Relaxed surfaces of ZnNb35O36 (Pmmm)

Miller indices refer to the conventional cell with roughly a = 4.2 Å, b = 4.2 Å, c = 50.6 Å. A slab's termination, or an adsorbate's site, needn't be the most stable one. Unless it was free, the lattice is the bulk crystal's, which may come from another functional.

A (001) slab (35 Nb, 36 O and 1 Zn atoms), relaxed in RPBE with the first 60 atoms held:
72
Lattice="4.2453 0 0 0 4.2588 0 0 0 63.8475" pbc="T T F"
O 0 0 11.734
Nb 2.123 0 11.666
Nb 0 2.129 11.676
O 2.123 0 13.817
O 0 2.129 13.84
Nb 2.123 2.129 13.843
O 0 0 15.961
Nb 2.123 0 15.952
Nb 0 2.129 15.958
O 2.123 0 18.085
O 0 2.129 18.089
Nb 2.123 2.129 18.093
O 0 0 20.22
Nb 2.123 0 20.217
Nb 0 2.129 20.217
O 2.123 0 22.346
O 0 2.129 22.348
Nb 2.123 2.129 22.348
O 0 0 24.477
Nb 2.123 0 24.477
Nb 0 2.129 24.477
O 2.123 0 26.606
O 0 2.129 26.607
Nb 2.123 2.129 26.607
O 0 0 28.737
Nb 2.123 0 28.736
Nb 0 2.129 28.737
O 2.123 0 30.867
O 0 2.129 30.867
Nb 2.123 2.129 30.868
O 0 0 32.997
Nb 2.123 0 32.997
Nb 0 2.129 32.997
O 2.123 0 35.127
O 0 2.129 35.126
Nb 2.123 2.129 35.125
O 0 0 37.256
Nb 2.123 0 37.257
Nb 0 2.129 37.256
O 2.123 0 39.387
O 0 2.129 39.386
Nb 2.123 2.129 39.386
O 0 0 41.516
Nb 2.123 0 41.516
Nb 0 2.129 41.517
O 2.123 0 43.647
O 0 2.129 43.646
Nb 2.123 2.129 43.645
O 0 0 45.774
Nb 2.123 0 45.777
Nb 0 2.129 45.776
O 2.123 0 47.908
O 0 2.129 47.905
Nb 2.123 2.129 47.9
O 0 0 50.032
Nb 2.123 0 50.041
Nb 0 2.129 50.035
O 2.123 0 52.176
O 0 2.129 52.153
Nb 2.123 2.129 52.151
O 0 0 6.887
Nb 2.123 0 7.439
Zn 0 2.129 7.394
Nb 2.123 2.129 9.374
O 2.123 0 9.491
O 0 2.129 9.684
O 0 0 54.24
Nb 2.123 0 54.368
Nb 0 2.129 54.362
Nb 2.123 2.129 56.295
O 2.123 0 56.402
O 0 2.129 56.399

A (001) slab (70 Nb, 72 O and 2 Zn atoms), relaxed in RPBE with the first 132 atoms held:
144
Lattice="4.2453 4.2588 0 -4.2453 4.2588 0 0 0 63.8475" pbc="T T F"
O 0 2.129 6.199
O -2.123 4.259 6.195
O 2.123 4.259 6.195
O 0 6.388 6.199
Nb -2.123 2.129 6.303
Nb 2.123 2.129 6.303
Nb 0 2.129 8.236
Nb -2.123 4.259 8.23
Nb 2.123 4.259 8.23
Nb 0 6.388 8.236
O 0 0 8.358
O 0 4.259 8.358
Nb -2.123 2.129 10.447
O 0 2.129 10.445
Nb 2.123 2.129 10.447
O -2.123 4.259 10.421
O 2.123 4.259 10.421
O 0 6.388 10.445
O 0 0 12.565
Nb 0 2.129 12.563
Nb -2.123 4.259 12.557
O 0 4.259 12.565
Nb 2.123 4.259 12.557
Nb 0 6.388 12.563
Nb -2.123 2.129 14.697
O 0 2.129 14.693
Nb 2.123 2.129 14.697
O -2.123 4.259 14.69
O 2.123 4.259 14.69
O 0 6.388 14.693
O 0 0 16.824
Nb 0 2.129 16.822
Nb -2.123 4.259 16.821
O 0 4.259 16.824
Nb 2.123 4.259 16.821
Nb 0 6.388 16.822
Nb -2.123 2.129 18.953
O 0 2.129 18.952
Nb 2.123 2.129 18.953
O -2.123 4.259 18.951
O 2.123 4.259 18.951
O 0 6.388 18.952
O 0 0 21.081
Nb 0 2.129 21.081
Nb -2.123 4.259 21.081
O 0 4.259 21.081
Nb 2.123 4.259 21.081
Nb 0 6.388 21.081
Nb -2.123 2.129 23.212
O 0 2.129 23.211
Nb 2.123 2.129 23.212
O -2.123 4.259 23.211
O 2.123 4.259 23.211
O 0 6.388 23.211
O 0 0 25.342
Nb 0 2.129 25.342
Nb -2.123 4.259 25.34
O 0 4.259 25.342
Nb 2.123 4.259 25.34
Nb 0 6.388 25.342
Nb -2.123 2.129 27.472
O 0 2.129 27.471
Nb 2.123 2.129 27.472
O -2.123 4.259 27.471
O 2.123 4.259 27.471
O 0 6.388 27.471
O 0 0 29.601
Nb 0 2.129 29.601
Nb -2.123 4.259 29.601
O 0 4.259 29.601
Nb 2.123 4.259 29.601
Nb 0 6.388 29.601
Nb -2.123 2.129 31.73
O 0 2.129 31.731
Nb 2.123 2.129 31.73
O -2.123 4.259 31.731
O 2.123 4.259 31.731
O 0 6.388 31.731
O 0 0 33.86
Nb 0 2.129 33.86
Nb -2.123 4.259 33.861
O 0 4.259 33.86
Nb 2.123 4.259 33.861
Nb 0 6.388 33.86
Nb -2.123 2.129 35.99
O 0 2.129 35.991
Nb 2.123 2.129 35.99
O -2.123 4.259 35.991
O 2.123 4.259 35.991
O 0 6.388 35.991
O 0 0 38.121
Nb 0 2.129 38.121
Nb -2.123 4.259 38.121
O 0 4.259 38.121
Nb 2.123 4.259 38.121
Nb 0 6.388 38.121
Nb -2.123 2.129 40.249
O 0 2.129 40.25
Nb 2.123 2.129 40.249
O 0 6.388 40.25
O -2.123 4.259 40.251
O 2.123 4.259 40.251
O 0 0 42.378
Nb 0 2.129 42.38
Nb -2.123 4.259 42.381
O 0 4.259 42.378
Nb 2.123 4.259 42.381
Nb 0 6.388 42.38
Nb -2.123 2.129 44.505
O 0 2.129 44.509
Nb 2.123 2.129 44.505
O -2.123 4.259 44.512
O 2.123 4.259 44.512
O 0 6.388 44.509
O 0 0 46.636
Nb 0 2.129 46.639
Nb -2.123 4.259 46.645
O 0 4.259 46.636
Nb 2.123 4.259 46.645
Nb 0 6.388 46.639
Nb -2.123 2.129 48.755
O 0 2.129 48.757
Nb 2.123 2.129 48.755
O -2.123 4.259 48.781
O 2.123 4.259 48.781
O 0 6.388 48.757
O 0 0 50.864
Nb 0 2.129 50.922
Nb -2.123 4.259 50.932
O 0 4.259 50.864
Nb 2.123 4.259 50.932
Nb 0 6.388 50.922
O 0 2.129 52.914
O 0 6.388 52.914
O -2.123 4.259 53.107
O 2.123 4.259 53.107
Nb -2.123 2.129 53.224
Nb 2.123 2.129 53.224
Zn 0 2.129 55.203
Nb -2.123 4.258 55.159
Nb 2.123 4.259 55.159
Zn 0 6.388 55.203
O 0 0 55.713
O 0 4.259 55.713
